Relaxed point defects in SrBa2O3 (Immm)

Each is one defect in a periodic cell, named by the atoms that it adds and removes. Nearby atoms may have rearranged, and its site needn't be the most stable one. Unless it was free, the lattice is the bulk crystal's, which may come from another functional.

O in place of one Sr atom (Ba18O28Sr8, charge -3, atomic moments summing to 0.9 μB), loosely relaxed in r2SCAN:
54
Lattice="-11.4386 0 0 -5.7193 -5.7782 -8.1262 -5.7193 -5.7782 8.1262" pbc="T T T"
O -13.343 -5.751 -5.406
O -9.556 -5.752 -5.404
O -5.732 -5.641 -5.082
Ba -17.169 -9.551 -2.782
O -15.261 -7.547 -2.761
O -7.638 -7.547 -2.759
Sr -13.377 -5.792 -2.778
Sr -9.523 -5.795 -2.777
O -11.452 -7.544 -2.713
Sr -5.729 -5.778 -2.714
O -15.215 -3.973 -2.714
O -11.45 -4.035 -2.716
O -7.685 -3.975 -2.713
Ba -5.731 -1.924 -2.654
Ba -13.203 -1.786 -2.435
Ba -9.697 -1.784 -2.434
O -11.45 -1.54 -0.065
Sr -19.019 -11.472 -0.014
Sr -15.316 -11.473 -0.014
O -17.167 -9.726 -0.006
O -20.738 -9.574 -0.008
O -13.598 -9.577 -0.008
Ba -11.45 -7.926 -0.002
Ba -15.288 -7.67 -0.007
Ba -7.607 -7.67 -0.006
O -13.361 -5.842 -0.036
O -9.536 -5.844 -0.036
O -5.728 -5.783 -0.016
Ba -11.449 -4.095 0.006
Ba -15.291 -3.935 -0.009
Ba -7.607 -3.937 -0.008
O -8.952 -1.872 -0.004
O -2.507 -1.873 -0.005
O -5.73 -1.706 -0.008
Ba -9.689 -1.788 2.431
Ba -1.772 -1.791 2.431
Ba -5.73 -1.921 2.647
Ba -13.351 -9.629 2.699
Ba -9.55 -9.632 2.699
O -15.263 -7.543 2.734
O -11.45 -7.536 2.698
O -7.638 -7.546 2.736
Sr -5.733 -5.778 2.678
O -15.208 -3.972 2.695
O -11.448 -4.035 2.707
O -7.695 -3.969 2.696
Ba -17.168 -9.555 2.776
Sr -13.384 -5.795 2.761
Sr -9.515 -5.796 2.76
O -5.73 -5.636 5.041
O -13.343 -5.751 5.368
O -9.557 -5.752 5.367
Ba -7.627 -3.854 5.414
Ba -3.833 -3.852 5.414

Ba in place of one O atom (Ba19O26Sr9, charge +2, atomic moments summing to 1 μB), relaxed in r2SCAN:
54
Lattice="-11.4386 0 0 -5.7193 -5.7782 -8.1262 -5.7193 -5.7782 8.1262" pbc="T T T"
Ba -15.242 -7.665 -5.408
Ba -7.619 -7.689 -5.418
O -17.158 -5.837 -5.428
O -13.417 -5.776 -5.39
O -9.449 -5.798 -5.401
Ba -7.736 -3.971 -5.43
Ba -15.152 -3.934 -5.425
O -11.418 -7.487 -2.92
Sr -13.372 -5.77 -2.8
Sr -9.507 -5.783 -2.841
O -15.224 -7.576 -2.703
O -7.653 -7.553 -2.704
Sr -5.715 -5.769 -2.74
O -15.223 -4.051 -2.69
O -7.655 -4.02 -2.695
Ba -13.339 -1.975 -2.666
Ba -9.579 -1.963 -2.658
O -11.428 -4.085 -2.65
Ba -5.736 -1.917 -2.571
Ba -11.459 -7.814 -0.552
Ba -15.249 -3.883 -0.062
O -5.721 -1.848 -0.081
O -17.162 -9.868 0.039
O -21.015 -9.79 -0.023
O -13.28 -9.773 0.01
Ba -19.077 -7.72 0.01
Ba -15.248 -7.707 0.005
O -5.726 -5.781 0.043
Ba -7.632 -3.891 -0.045
O -1.904 -1.814 0.047
Sr -11.434 -0.033 0.024
Ba -11.432 -3.982 0.084
O -9.507 -1.819 0.051
O -13.299 -5.863 0.203
O -9.666 -5.99 0.378
Ba -11.447 -7.186 2.377
Ba -5.722 -1.88 2.612
Ba -17.163 -9.614 2.695
O -15.251 -7.519 2.744
O -7.532 -7.519 2.736
Sr -17.144 -5.777 2.707
O -7.476 -3.871 2.711
O -3.945 -3.866 2.712
Sr -13.821 -5.529 2.78
Sr -9.031 -5.548 2.839
O -11.429 -4.578 2.811
O -13.41 -5.774 5.409
O -5.728 -5.764 5.401
Ba -15.242 -3.886 5.436
Ba -11.439 -3.892 5.43
Ba -7.63 -3.884 5.447
O -9.47 -5.744 5.475
Sr -13.374 -5.789 8.098
Sr -9.509 -5.791 8.097

Ba in place of one O atom (Ba19O26Sr9, charge +4), relaxed in r2SCAN:
54
Lattice="-11.4386 0 0 -5.7193 -5.7782 -8.1262 -5.7193 -5.7782 8.1262" pbc="T T T"
Sr -13.374 -5.794 -7.935
Sr -9.498 -5.794 -7.934
Ba -11.435 -7.619 -5.361
O -5.718 -5.751 -5.422
O -13.471 -5.712 -5.39
O -9.4 -5.712 -5.389
Ba -15.204 -3.952 -5.4
Ba -7.668 -3.951 -5.403
Sr -13.381 -5.803 -2.77
Sr -9.49 -5.805 -2.773
O -15.249 -7.622 -2.732
O -11.437 -7.645 -2.652
O -7.624 -7.621 -2.733
Sr -17.155 -5.841 -2.725
O -11.436 -4.109 -2.728
O -15.272 -4.028 -2.705
O -7.603 -4.03 -2.707
Ba -13.338 -1.954 -2.721
Ba -9.534 -1.954 -2.722
Ba -5.718 -2.112 -2.27
Ba -11.434 -7.782 -0.215
O -17.156 -9.902 -0.034
O -20.968 -9.798 0.007
O -13.344 -9.798 0.006
Ba -19.029 -7.765 -0.04
Ba -15.283 -7.766 -0.04
O -5.718 -5.749 0.044
Ba -15.228 -3.879 -0.046
Ba -11.436 -3.917 -0.043
Ba -7.645 -3.88 -0.046
O -9.479 -1.785 -0.025
O -1.955 -1.786 -0.024
Sr -11.435 -0.041 -0.002
O -5.718 -1.762 0.115
O -13.3 -5.875 0.24
O -9.574 -5.877 0.249
Sr -14.071 -5.551 2.552
Sr -8.799 -5.55 2.556
Ba -17.156 -9.585 2.721
O -15.345 -7.547 2.674
O -7.527 -7.549 2.675
Sr -5.717 -5.768 2.719
O -11.435 -4.153 2.677
O -7.415 -3.784 2.724
O -4.018 -3.786 2.726
Ba -13.299 -1.95 2.701
Ba -9.571 -1.948 2.702
Ba -11.434 -6.513 3
O -13.147 -6.03 4.831
O -9.727 -6.03 4.834
O -17.156 -5.778 5.363
Ba -15.234 -3.897 5.45
Ba -11.436 -3.899 5.438
Ba -7.633 -3.894 5.449

Ba in place of one O atom (Ba19O26Sr9, charge -2), loosely relaxed in r2SCAN:
54
Lattice="-11.4386 0 0 -5.7193 -5.7782 -8.1262 -5.7193 -5.7782 8.1262" pbc="T T T"
Sr -5.719 -5.773 -8.109
Ba -11.438 -7.696 -5.415
O -17.156 -5.924 -5.417
O -13.329 -5.85 -5.417
O -9.547 -5.851 -5.418
Ba -15.138 -4.001 -5.418
Ba -7.737 -4.003 -5.418
O -11.438 -7.556 -2.757
Ba -20.979 -9.647 -2.682
Ba -13.334 -9.647 -2.682
O -15.243 -7.572 -2.707
O -7.631 -7.573 -2.706
Sr -13.359 -5.784 -2.707
Sr -9.516 -5.784 -2.706
Sr -5.719 -5.773 -2.727
O -15.214 -4.073 -2.657
O -7.663 -4.076 -2.655
O -11.438 -4.033 -2.726
Ba -5.718 -1.934 -2.483
Ba -11.438 -7.713 -0.221
O -20.934 -9.85 -0.053
O -13.382 -9.853 -0.055
O -13.395 -5.724 -0.074
O -9.478 -5.723 -0.078
O -17.158 -9.812 0.018
Ba -15.209 -7.72 0.035
Ba -7.667 -7.721 0.035
O -17.156 -5.789 -0.002
Ba -15.261 -3.868 -0.03
Ba -11.437 -3.907 0
Ba -7.613 -3.868 -0.03
O -9.524 -1.793 -0.004
O -1.912 -1.794 -0.004
Sr -7.639 -0.005 -0.002
Sr -3.796 -0.006 -0.002
O -5.719 -1.778 0.053
Ba -17.157 -9.616 2.708
Ba -11.438 -7.613 2.695
O -15.365 -7.481 2.708
O -7.51 -7.483 2.708
Sr -5.719 -5.773 2.709
Sr -13.576 -5.643 2.709
Sr -9.302 -5.645 2.71
O -15.28 -3.989 2.707
O -11.44 -4.014 2.709
O -7.599 -3.99 2.707
Ba -13.337 -1.931 2.708
Ba -9.539 -1.934 2.709
Ba -15.209 -7.72 5.382
Ba -7.667 -7.72 5.382
O -17.156 -5.789 5.42
Ba -11.437 -3.906 5.418
O -13.394 -5.725 5.491
O -9.479 -5.723 5.495

Ba in place of one O atom (Ba19O26Sr9, charge +3, atomic moments summing to 0.4 μB), loosely relaxed in r2SCAN:
54
Lattice="-11.4386 0 0 -5.7193 -5.7782 -8.1262 -5.7193 -5.7782 8.1262" pbc="T T T"
Sr -9.53 -5.818 -7.984
Ba -11.415 -7.653 -5.432
Ba -7.624 -7.699 -5.411
O -13.465 -5.795 -5.411
O -9.487 -5.789 -5.408
O -5.737 -5.785 -5.416
Ba -15.207 -3.958 -5.429
Ba -11.433 -3.901 -5.416
Ba -7.72 -3.931 -5.415
Sr -17.17 -5.823 -2.753
Sr -13.396 -5.817 -2.826
Sr -9.532 -5.812 -2.823
O -15.268 -7.573 -2.684
O -11.482 -7.592 -2.717
O -7.681 -7.584 -2.695
O -11.471 -4.111 -2.667
O -15.288 -4.041 -2.694
O -7.662 -4.05 -2.687
Ba -13.335 -2.008 -2.678
Ba -9.567 -1.98 -2.679
Ba -5.733 -2.012 -2.512
Ba -11.478 -7.832 -0.256
Ba -19.019 -7.797 -0.056
Ba -7.633 -3.86 -0.054
O -17.164 -9.896 -0.019
O -21.013 -9.816 -0.001
O -13.387 -9.84 -0.036
Ba -15.252 -7.738 0.004
Ba -15.245 -3.915 -0.018
Ba -11.47 -3.887 -0.015
O -9.559 -1.816 0.003
O -5.724 -1.831 -0.029
O -1.955 -1.812 -0.019
Sr -11.464 -0.049 0.037
Sr -7.674 -0.04 0.036
O -5.787 -5.793 0.138
O -13.252 -5.903 0.337
O -9.581 -5.903 0.489
Ba -11.074 -6.333 2.615
O -18.869 -7.758 2.707
O -15.312 -7.58 2.731
Sr -16.978 -5.837 2.718
Sr -8.402 -5.675 2.665
O -11.779 -4.022 2.738
O -3.988 -3.929 2.713
O -7.44 -3.67 2.714
Ba -9.582 -1.966 2.703
Sr -13.85 -5.599 2.782
O -9.598 -5.902 4.803
O -13.321 -5.859 5.285
O -5.783 -5.791 5.307
Ba -11.433 -3.898 5.428
Ba -7.662 -3.88 5.437
Ba -15.264 -3.891 5.453

Ba in place of one O atom (Ba19O26Sr9, charge +1, atomic moments summing to 1.6 μB), loosely relaxed in r2SCAN:
54
Lattice="-11.4386 0 0 -5.7193 -5.7782 -8.1262 -5.7193 -5.7782 8.1262" pbc="T T T"
Ba -19.049 -7.703 -5.415
Ba -11.439 -7.693 -5.417
O -17.154 -5.849 -5.421
O -13.378 -5.818 -5.42
O -9.5 -5.819 -5.419
Ba -15.127 -4.03 -5.415
Ba -7.748 -4.035 -5.416
O -11.437 -7.553 -2.751
O -15.242 -7.569 -2.721
O -7.634 -7.571 -2.721
Sr -17.158 -5.787 -2.723
Sr -13.37 -5.779 -2.721
Sr -9.504 -5.778 -2.721
O -11.438 -4.065 -2.715
O -15.242 -4.031 -2.687
O -7.633 -4.03 -2.687
Ba -13.347 -1.947 -2.713
Ba -9.528 -1.946 -2.712
Ba -5.718 -1.932 -2.392
Ba -11.438 -7.719 -0.314
O -20.958 -9.81 -0.019
O -17.157 -9.838 0.011
O -13.356 -9.81 -0.021
Ba -19.068 -7.723 0.005
Ba -15.245 -7.722 0.006
O -13.361 -5.785 0.019
O -9.513 -5.785 0.02
O -5.719 -5.777 0
Ba -15.249 -3.881 -0.032
Ba -11.437 -3.901 0.019
Ba -7.627 -3.879 -0.033
O -9.521 -1.788 0.017
O -5.718 -1.78 0.045
O -1.917 -1.789 0.015
Sr -11.438 -0.007 0.005
Sr -7.645 -0.002 0.002
Sr -3.791 -0.001 0.003
Ba -17.158 -9.615 2.711
O -15.315 -7.502 2.709
Ba -11.437 -7.466 2.705
O -7.561 -7.501 2.709
Sr -5.718 -5.777 2.704
Sr -13.703 -5.573 2.704
Sr -9.174 -5.572 2.703
O -11.439 -4.309 2.709
O -15.323 -3.933 2.709
O -7.552 -3.934 2.708
Ba -9.544 -1.929 2.712
O -13.365 -5.785 5.401
O -9.509 -5.785 5.401
O -5.72 -5.777 5.409
Ba -11.437 -3.906 5.4
Ba -15.251 -3.88 5.45
Ba -7.626 -3.878 5.45

Ba in place of one O atom (Ba19O26Sr9, charge -1, atomic moments summing to 0.5 μB), loosely relaxed in r2SCAN:
54
Lattice="-11.4386 0 0 -5.7193 -5.7782 -8.1262 -5.7193 -5.7782 8.1262" pbc="T T T"
Sr -5.718 -5.778 -8.12
Ba -11.439 -7.7 -5.422
O -17.155 -5.876 -5.418
O -13.337 -5.836 -5.417
O -9.539 -5.837 -5.417
Ba -15.136 -4.029 -5.418
Ba -7.738 -4.03 -5.418
O -11.437 -7.551 -2.785
Ba -13.32 -9.639 -2.678
Ba -9.554 -9.639 -2.677
O -15.246 -7.572 -2.719
O -7.629 -7.574 -2.718
Sr -13.36 -5.786 -2.702
Sr -9.514 -5.786 -2.701
Sr -5.719 -5.777 -2.717
O -15.22 -4.068 -2.658
O -7.657 -4.07 -2.657
O -11.438 -4.026 -2.732
Ba -9.492 -1.942 -2.723
Ba -1.945 -1.943 -2.724
Ba -5.718 -1.913 -2.468
Ba -11.437 -7.694 -0.251
O -20.94 -9.846 -0.051
O -13.376 -9.848 -0.054
O -13.405 -5.725 -0.072
O -9.468 -5.723 -0.075
O -17.158 -9.805 0.023
Ba -15.21 -7.72 0.014
Ba -7.666 -7.721 0.014
O -17.157 -5.809 0.012
Ba -11.437 -3.915 -0.001
Ba -7.601 -3.861 -0.033
Ba -3.835 -3.862 -0.032
O -9.526 -1.794 0.009
O -1.91 -1.795 0.007
Sr -7.642 -0.008 -0.007
Sr -3.794 -0.007 -0.007
O -5.718 -1.773 0.068
Ba -17.157 -9.628 2.708
Ba -11.438 -7.579 2.725
O -15.317 -7.496 2.708
O -7.557 -7.497 2.708
Sr -17.157 -5.78 2.708
Sr -13.611 -5.613 2.71
Sr -9.267 -5.617 2.711
O -11.44 -4.127 2.709
O -15.299 -3.972 2.708
O -7.579 -3.975 2.707
Ba -13.337 -1.938 2.708
Ba -9.538 -1.941 2.708
O -17.157 -5.808 5.404
Ba -11.437 -3.913 5.418
O -13.406 -5.725 5.49
O -9.467 -5.723 5.493

Sr in place of one O atom (Ba18O26Sr10, charge +2), relaxed in r2SCAN:
54
Lattice="-11.4386 0 0 -5.7193 -5.7782 -8.1262 -5.7193 -5.7782 8.1262" pbc="T T T"
Sr -13.363 -5.785 -8.092
O -9.553 -5.789 -5.746
Ba -15.249 -7.678 -5.387
Ba -11.433 -7.687 -5.368
O -13.351 -5.759 -5.354
O -5.823 -5.767 -5.256
Sr -8.945 -5.302 -3.622
O -15.315 -7.525 -2.674
Sr -13.403 -5.816 -2.697
Sr -17.067 -5.691 -2.678
O -15.168 -4.012 -2.683
O -7.42 -3.834 -2.708
O -11.003 -4.308 -2.616
O -11.621 -7.691 -2.514
O -8.105 -7.226 -2.527
Sr -10.166 -6.239 -1.472
O -13.213 -5.799 -0.064
O -13.363 -9.937 0.013
O -21.036 -9.823 0.009
O -17.214 -9.807 0.036
Ba -15.296 -7.673 -0.002
O -17.161 -5.786 0.031
Ba -3.833 -3.862 0.036
Ba -7.594 -3.785 0.02
Ba -11.521 -3.69 0.046
O -9.557 -1.803 0.026
Sr -11.439 -0.035 -0.013
Ba -18.924 -7.748 0.063
O -5.789 -1.873 0.092
O -1.911 -1.856 0.054
Ba -11.753 -7.98 0.16
Ba -13.177 -9.445 2.578
Ba -17.186 -9.63 2.701
Ba -9.508 -9.595 2.692
O -15.193 -7.605 2.71
Sr -5.725 -5.758 2.737
Sr -13.326 -5.734 2.746
O -15.23 -4.015 2.734
O -7.602 -3.99 2.704
O -11.471 -3.946 2.748
Ba -13.333 -1.97 2.684
O -7.566 -7.572 2.769
O -11.477 -7.513 2.806
Sr -9.551 -5.781 2.795
Ba -7.669 -7.658 5.42
Ba -15.223 -7.624 5.428
O -9.54 -5.763 5.407
Ba -15.269 -3.874 5.443
Ba -11.41 -3.889 5.444
Ba -7.65 -3.89 5.394
Ba -11.415 -7.658 5.466
O -17.17 -5.805 5.46
O -13.335 -5.731 5.465
Sr -9.545 -5.785 8.112

Sr in place of one O atom (Ba18O26Sr10, charge +4), loosely relaxed in r2SCAN:
54
Lattice="-11.4386 0 0 -5.7193 -5.7782 -8.1262 -5.7193 -5.7782 8.1262" pbc="T T T"
Sr -13.37 -5.8 -7.94
Sr -9.501 -5.799 -7.938
O -13.459 -5.716 -5.39
O -9.414 -5.713 -5.389
O -5.715 -5.744 -5.427
Ba -15.201 -3.941 -5.394
Ba -7.667 -3.942 -5.394
Ba -11.435 -7.642 -5.349
Ba -17.157 -9.603 -2.65
O -15.262 -7.626 -2.728
O -7.612 -7.625 -2.729
Sr -17.155 -5.832 -2.732
Sr -13.381 -5.807 -2.738
Sr -9.491 -5.807 -2.744
O -11.436 -4.098 -2.724
O -15.275 -4.029 -2.709
O -7.599 -4.03 -2.709
Ba -13.338 -1.957 -2.724
Ba -9.531 -1.955 -2.726
O -11.436 -7.66 -2.62
Ba -5.718 -2.127 -2.294
Ba -11.437 -7.774 -0.164
O -17.155 -9.904 -0.038
O -20.959 -9.804 0.013
O -13.355 -9.801 0.014
Ba -19.031 -7.772 -0.041
Ba -15.285 -7.769 -0.041
O -5.721 -5.761 0.033
Ba -15.237 -3.874 -0.044
Ba -11.435 -3.9 -0.048
Ba -7.639 -3.874 -0.043
O -9.482 -1.782 -0.033
O -1.955 -1.783 -0.032
Sr -11.437 -0.032 -0.008
O -5.718 -1.769 0.106
O -13.314 -5.866 0.159
O -9.565 -5.87 0.174
Sr -14.024 -5.598 2.497
Sr -8.839 -5.6 2.502
Ba -17.157 -9.601 2.727
O -15.337 -7.562 2.666
O -7.531 -7.564 2.667
Sr -5.713 -5.772 2.716
O -11.439 -4.106 2.673
O -7.435 -3.827 2.72
O -3.994 -3.83 2.722
Ba -9.569 -1.951 2.703
Ba -13.301 -1.947 2.702
Sr -11.434 -6.288 3.211
O -13.128 -6.027 4.802
O -9.741 -6.026 4.805
O -17.156 -5.795 5.367
Ba -15.235 -3.912 5.45
Ba -7.635 -3.911 5.45

Sr in place of one O atom (Ba18O26Sr10, charge -2), loosely relaxed in r2SCAN:
54
Lattice="-11.4386 0 0 -5.7193 -5.7782 -8.1262 -5.7193 -5.7782 8.1262" pbc="T T T"
Sr -5.718 -5.775 -8.111
Ba -15.25 -7.698 -5.417
Ba -11.438 -7.691 -5.415
Ba -7.625 -7.697 -5.417
O -17.156 -5.924 -5.418
O -13.34 -5.849 -5.419
O -9.535 -5.85 -5.419
Ba -15.195 -3.959 -5.417
Ba -7.678 -3.956 -5.417
Ba -13.326 -9.64 -2.678
Ba -9.548 -9.641 -2.678
O -15.246 -7.576 -2.709
O -11.438 -7.569 -2.736
O -7.629 -7.577 -2.709
Sr -13.359 -5.786 -2.703
Sr -9.515 -5.786 -2.702
Sr -5.718 -5.773 -2.726
O -15.221 -4.069 -2.659
O -7.656 -4.071 -2.657
O -11.438 -4.043 -2.721
Ba -5.718 -1.94 -2.556
O -13.375 -9.848 -0.051
Ba -11.438 -7.718 -0.149
O -13.393 -5.726 -0.054
O -9.481 -5.725 -0.058
O -20.941 -9.846 -0.05
O -17.158 -9.822 0.013
Ba -15.209 -7.724 0.036
Ba -7.667 -7.724 0.036
O -17.157 -5.795 0
Ba -11.437 -3.91 0.002
Ba -7.605 -3.861 -0.032
Ba -3.83 -3.861 -0.032
O -9.526 -1.798 0
O -5.718 -1.791 0.032
O -1.91 -1.798 -0.001
Sr -7.641 -0.008 -0.01
Sr -3.796 -0.007 -0.01
Ba -17.156 -9.62 2.709
Sr -11.44 -7.599 2.697
O -15.364 -7.478 2.709
O -7.51 -7.48 2.709
Sr -5.719 -5.768 2.708
Sr -13.572 -5.668 2.709
Sr -9.307 -5.672 2.709
O -11.44 -4.18 2.708
O -15.271 -3.988 2.708
O -7.608 -3.99 2.707
Ba -15.21 -7.724 5.382
Ba -7.666 -7.724 5.382
O -17.157 -5.794 5.417
Ba -11.437 -3.91 5.415
O -13.393 -5.727 5.469
O -9.481 -5.725 5.473

Sr in place of one O atom (Ba18O26Sr10, charge +3, atomic moments summing to 0.3 μB), relaxed in r2SCAN:
54
Lattice="-11.4386 0 0 -5.7193 -5.7782 -8.1262 -5.7193 -5.7782 8.1262" pbc="T T T"
Ba -15.2 -3.997 -5.469
Ba -7.673 -3.995 -5.47
Ba -11.435 -7.696 -5.412
O -17.157 -5.806 -5.445
O -13.372 -5.79 -5.444
O -9.498 -5.79 -5.446
Ba -11.436 -3.897 -5.432
Sr -17.155 -5.825 -2.754
O -15.235 -7.563 -2.748
O -11.437 -7.609 -2.673
O -7.639 -7.563 -2.749
Sr -13.342 -5.814 -2.739
Sr -9.531 -5.814 -2.74
O -15.239 -4.066 -2.747
O -11.436 -4.056 -2.716
O -7.632 -4.066 -2.747
Ba -13.336 -1.966 -2.748
Ba -9.535 -1.967 -2.748
Ba -17.157 -9.254 -2.482
Ba -5.716 -2.43 -2.316
Ba -11.436 -7.755 -0.126
O -17.155 -5.782 -0.122
Ba -11.438 -3.885 -0.053
O -20.97 -9.793 -0.035
O -17.155 -9.829 -0.007
O -13.34 -9.793 -0.037
Ba -19.075 -7.745 -0.016
Ba -15.235 -7.746 -0.016
O -13.369 -5.819 0.03
O -9.504 -5.819 0.027
Ba -15.21 -3.894 -0.023
Ba -7.661 -3.894 -0.023
O -9.512 -1.81 -0.046
O -1.921 -1.81 -0.045
Sr -7.62 -0.036 -0.032
Sr -3.815 -0.038 -0.033
O -5.718 -1.801 0.057
Sr -13.788 -5.707 2.444
Sr -9.083 -5.704 2.44
O -15.287 -7.545 2.646
O -7.588 -7.545 2.646
Sr -17.156 -5.804 2.718
O -11.431 -4.076 2.707
O -15.343 -3.998 2.654
O -7.528 -3.996 2.654
Ba -13.339 -1.941 2.659
Ba -9.534 -1.938 2.659
Sr -11.435 -5.939 4
O -13.288 -5.848 5.333
O -9.583 -5.849 5.334
O -17.155 -5.811 5.358
Ba -15.247 -3.907 5.4
Ba -7.628 -3.907 5.4
Sr -17.155 -5.819 8.065

Sr in place of one O atom (Ba18O26Sr10, charge -1, atomic moments summing to 0.5 μB), loosely relaxed in r2SCAN:
54
Lattice="-11.4386 0 0 -5.7193 -5.7782 -8.1262 -5.7193 -5.7782 8.1262" pbc="T T T"
Ba -11.438 -7.684 -5.422
O -17.157 -5.878 -5.417
O -13.369 -5.814 -5.416
O -9.507 -5.815 -5.416
Ba -15.192 -3.985 -5.418
Ba -7.682 -3.983 -5.419
Ba -13.316 -9.636 -2.67
Ba -9.557 -9.635 -2.67
O -15.248 -7.577 -2.725
O -11.438 -7.56 -2.744
O -7.626 -7.578 -2.725
Sr -17.157 -5.78 -2.711
Sr -13.365 -5.782 -2.692
Sr -9.509 -5.782 -2.691
O -15.23 -4.06 -2.666
O -7.647 -4.063 -2.665
O -11.439 -4.039 -2.722
Ba -9.499 -1.949 -2.72
Ba -1.938 -1.949 -2.72
Ba -5.718 -1.917 -2.546
Ba -11.438 -7.696 -0.174
O -9.472 -5.734 -0.051
O -20.951 -9.837 -0.043
O -17.158 -9.817 0.012
O -13.365 -9.841 -0.046
Ba -15.216 -7.727 0.01
Ba -7.659 -7.727 0.011
O -17.156 -5.812 0.015
O -13.401 -5.735 -0.047
Ba -11.437 -3.921 0.008
Ba -7.598 -3.858 -0.04
Ba -3.837 -3.858 -0.04
O -9.528 -1.798 0.014
O -5.718 -1.783 0.025
O -1.907 -1.799 0.013
Sr -11.437 -0.002 0.002
Ba -17.156 -9.628 2.707
Sr -11.44 -7.554 2.719
O -15.323 -7.508 2.708
O -7.551 -7.51 2.708
Sr -17.158 -5.785 2.708
Sr -13.622 -5.64 2.71
Sr -9.257 -5.644 2.711
O -11.44 -4.308 2.709
O -15.298 -3.97 2.708
O -7.582 -3.972 2.708
Ba -9.529 -1.926 2.707
Ba -1.908 -1.926 2.708
O -17.156 -5.811 5.403
Ba -11.437 -3.92 5.408
O -13.402 -5.736 5.466
O -9.471 -5.733 5.47
Sr -13.366 -5.782 8.112
Sr -9.51 -5.782 8.111

One interstitial K atom (Ba18KO27Sr9, charge +1), loosely relaxed in r2SCAN:
55
Lattice="-11.4386 0 0 -5.7193 -5.7782 -8.1262 -5.7193 -5.7782 8.1262" pbc="T T T"
Sr -9.531 -5.773 -8.119
K -15.247 -5.78 -6.798
Ba -11.442 -7.688 -5.426
Ba -7.619 -7.687 -5.426
O -9.532 -5.781 -5.426
Ba -11.442 -3.868 -5.427
Ba -7.622 -3.869 -5.427
O -13.284 -5.779 -5.281
O -5.779 -5.779 -5.29
Ba -17.182 -9.627 -2.703
Ba -13.318 -9.627 -2.705
O -15.252 -7.579 -2.668
O -11.438 -7.559 -2.724
O -7.625 -7.559 -2.725
Sr -13.346 -5.775 -2.721
Sr -9.53 -5.776 -2.709
Sr -5.717 -5.777 -2.72
O -15.252 -3.974 -2.667
O -11.437 -3.995 -2.723
O -7.623 -3.995 -2.724
Ba -13.316 -1.93 -2.704
Ba -5.744 -1.93 -2.706
O -9.529 -9.582 -0.082
O -9.524 -1.975 -0.085
O -17.117 -9.816 -0.038
O -13.384 -9.814 -0.039
Ba -15.25 -7.671 0.021
Ba -11.448 -7.671 -0.014
Ba -7.611 -7.675 -0.018
O -17.136 -5.78 0.029
O -13.363 -5.779 0.029
O -9.53 -5.781 0.016
Ba -15.25 -3.889 0.021
Ba -11.446 -3.883 -0.013
Ba -7.613 -3.883 -0.016
O -5.675 -1.738 -0.04
O -1.947 -1.738 -0.038
O -15.25 -7.544 2.71
O -11.435 -7.522 2.719
O -7.629 -7.519 2.718
Sr -17.135 -5.776 2.697
Sr -13.362 -5.777 2.697
Sr -9.533 -5.775 2.699
O -15.249 -4.01 2.711
O -11.436 -4.032 2.721
O -7.625 -4.036 2.719
Ba -9.531 -9.266 2.96
Ba -9.528 -2.295 2.962
Ba -15.253 -7.72 5.386
O -13.305 -5.78 5.446
O -9.53 -5.78 5.368
Ba -3.813 -3.836 5.387
O -5.758 -5.778 5.453
Sr -13.036 -5.777 7.881
Sr -6.028 -5.775 7.892
